K2HfH4F2 (Amm2)

This crystal was derived from K2HfH6 (P-62m; itself a constructed crystal) by replacing 33.3% of the H by F in an ordered pattern.

How was it computed?
r2SCAN: meta-GGA DFT (VASP), gave the structure
G0W0@HSE06: many-body GW (VASP), at the r2SCAN geometry
PBEsol: plane-wave DFT (GPAW), relaxed for itself

Computing times, on virtual CPUs of a shared Intel Xeon server
Method | k-points | One run
r2SCAN (VASP) | 5×5×8 | not given
PBEsol (GPAW) | 5×5×8 | 1.7 min on 2 CPUs
rSCAN (GPAW) | 5×5×8 | 4.1 min on 2 CPUs
TASK (VASP) | 5×5×8 | not given
HSE06 (VASP) | 3×3×5 | not given
G0W0@HSE06 (VASP) | 2×2×4 | not given
evGW@r2SCAN (VASP) | 2×2×4 | not given
One run is the wall time to compute the 9-atom cell from scratch, at fixed geometry with those k-points, plus any analysis of its bands, orbitals and charges, which differs between methods. Semilocal runs correct the energies, forces and stresses of HSE06 (VASP) for a coarse k-mesh, and a single run's time leaves them out.

The G0W0@HSE06 gap is rough, as its basis and k-mesh aren't fully converged.

Where are the atoms?
The crystal is orthorhombic, Amm2 (No. 38), with a = 3.270 Å, b = 11.071 Å, c = 6.247 Å. Its sites are H 4d (0, 0.0919, 0.107), 2a (0, 0, 0.794), 2b (1/2, 0, 0.303); F 4e (1/2, 0.3314, 0.340); K 4d (0, 0.3295, 0.006); Hf 2b (1/2, 0, 0.996).

What does the calculation predict?
Band gap (eV): r2SCAN gives 4.20, G0W0@HSE06 gives 6.42, PBEsol gives 3.66
Formation energy (eV/atom): r2SCAN gives −1.530, PBEsol gives −1.395
Volume per atom (Å³): r2SCAN gives 12.56, PBEsol gives 12.46
Bulk modulus (GPa): r2SCAN gives 49, PBEsol gives 47

In r2SCAN the gap is nearly direct; the valence edge is mainly H s and Hf d; the conduction edge is mainly Hf d. evGW@r2SCAN tends to overestimate gaps. The self-consistent evGW@r2SCAN in the program VASP gives a band gap of 7.01 eV. The machine-learned potential SevenNet-l3i5 disagrees on the volume per atom, giving 13.78 Å³.

What is known of its stability?
At 0 K, PBEsol finds no imaginary vibration at the zone centre, though the machine-learned potential SevenNet-l3i5 finds it unstable, with imaginary vibration in a supercell of 18 atoms (down to 102i cm⁻¹).